Relaxed structures: P4/nmm CuMnAs(100) on R-3m Bi2Te2Se(0001)

2 cells of CuMnAs(100) on 3 of Bi2Te2Se(0001), with [01-1] along [10-10]; the film is strained by +3.0% and −1.2% in the plane and −1.0% along its normal. The learned potential PET-MAD placed the film on the substrate, for up to three pairs of terminations. DFT then relaxed up to 6 Å on each side of the interface, with the rest of the substrate held and the rest of the film rigid, and the same atoms of each slab alone.

The interface (14 As, 18 Bi, 14 Cu, 14 Mn, 9 Se and 18 Te atoms), relaxed in r2SCAN+rVV10:
87
Lattice="0 7.4588 0 -6.4595 -3.7294 0 0 0 56" pbc="T T F"
Te -6.451 -3.725 6.799
Te -4.298 0.005 6.799
Te -2.145 3.734 6.799
Bi -4.3 -2.481 8.554
Bi -6.453 1.248 8.554
Bi -2.147 1.248 8.554
Se -6.455 -1.24 10.405
Se -2.148 -1.24 10.405
Se -4.302 2.49 10.405
Bi -4.306 0 12.241
Bi 0 0 12.241
Bi -2.153 3.729 12.241
Te -4.306 -2.486 14
Te -2.153 1.243 14
Te 0 4.973 14
Te -2.153 -1.243 17.105
Te -4.306 2.486 17.105
Te 0 2.486 17.105
Bi -4.306 0 18.863
Bi 0 0 18.863
Bi -2.153 3.729 18.863
Se -4.306 -2.486 20.71
Se -2.153 1.243 20.71
Se 0 4.973 20.71
Bi -2.153 -1.243 22.556
Bi -4.306 2.486 22.556
Bi 0 2.486 22.556
Te -4.306 0 24.315
Te 0 0 24.315
Te -2.153 3.729 24.315
Te -4.306 -2.486 27.42
Te -2.153 1.243 27.42
Te 0 4.972 27.42
Bi -2.153 -1.243 29.178
Bi -4.306 2.486 29.178
Bi 0 2.486 29.178
Se -2.217 3.758 31.02
Se -0.005 7.399 30.984
Se -4.139 0.04 31.126
Bi -2.211 1.005 32.764
Bi -0.665 5.489 33.133
Bi -3.984 4.914 33.197
Te -4.378 2.346 34.502
Te -4.161 -1.377 36.101
Te -0.995 4.086 36.068
As -0.995 0.329 37.939
Mn -5.551 0.001 37.987
As -4.246 2.198 38.002
Cu -1.846 2.613 38.014
Cu -5.046 4.516 37.961
Mn -2.256 5.568 37.964
Mn -6.113 2.695 39.743
As -4.148 -1.387 39.839
Mn -2.868 0.811 39.751
Cu -0.157 1.781 39.8
Cu -3.395 3.667 39.816
As -0.924 4.207 39.85
Cu -5.01 -2.881 41.678
Mn -5.513 -0.025 41.676
As -1.014 0.306 41.681
As -4.248 2.17 41.678
Cu -1.781 2.708 41.677
Mn -2.283 5.575 41.683
As -4.153 -1.397 43.543
Mn -2.873 0.82 43.543
Cu -0.161 1.788 43.543
Mn -6.103 2.684 43.543
Cu -3.391 3.652 43.543
As -0.923 4.197 43.543
Cu -5.005 -2.874 45.413
Mn -5.523 -0.041 45.413
As -1.014 0.311 45.413
As -4.243 2.175 45.413
Cu -1.776 2.72 45.413
Mn -2.293 5.553 45.413
As -4.153 -1.397 47.282
Mn -2.873 0.82 47.282
Cu -0.161 1.788 47.282
Mn -6.103 2.684 47.282
Cu -3.391 3.652 47.282
As -0.923 4.197 47.282
Cu -5.005 -2.874 49.152
Mn -5.523 -0.041 49.152
As -1.014 0.311 49.152
As -4.243 2.175 49.152
Cu -1.776 2.72 49.152
Mn -2.293 5.553 49.152

The strained slab of P4/nmm CuMnAs(100) alone (14 As, 14 Cu and 14 Mn atoms), relaxed in r2SCAN+rVV10:
42
Lattice="0 7.4588 0 -6.4595 -3.7294 0 0 0 25.6" pbc="T T F"
As -0.954 0.406 7.093
As -4.184 2.27 7.093
Mn -5.445 0.086 7.43
Cu -1.806 2.659 7.404
Cu -5.036 4.523 7.404
Mn -2.215 5.68 7.43
Mn -2.878 0.802 8.967
Mn -6.108 2.666 8.967
As -4.157 -1.412 9.07
Cu -0.195 1.72 9.136
Cu -3.425 3.585 9.136
As -0.927 4.182 9.07
Mn -5.516 -0.037 10.942
As -1.027 0.28 10.947
As -4.256 2.144 10.947
Mn -2.286 5.557 10.942
Cu -5.013 -2.894 10.95
Cu -1.783 2.699 10.95
As -4.153 -1.406 12.8
Mn -2.873 0.811 12.8
Cu -0.161 1.779 12.8
Mn -6.103 2.675 12.8
Cu -3.391 3.643 12.8
As -0.923 4.188 12.8
Cu -5.006 -2.883 14.67
Mn -5.524 -0.05 14.67
As -1.014 0.302 14.67
As -4.244 2.167 14.67
Cu -1.776 2.711 14.67
Mn -2.294 5.544 14.67
As -4.153 -1.406 16.54
Mn -2.873 0.811 16.54
Cu -0.161 1.779 16.54
Mn -6.103 2.675 16.54
Cu -3.391 3.643 16.54
As -0.923 4.188 16.54
Cu -5.006 -2.883 18.41
Mn -5.524 -0.05 18.41
As -1.014 0.302 18.41
As -4.244 2.167 18.41
Cu -1.776 2.711 18.41
Mn -2.294 5.544 18.41
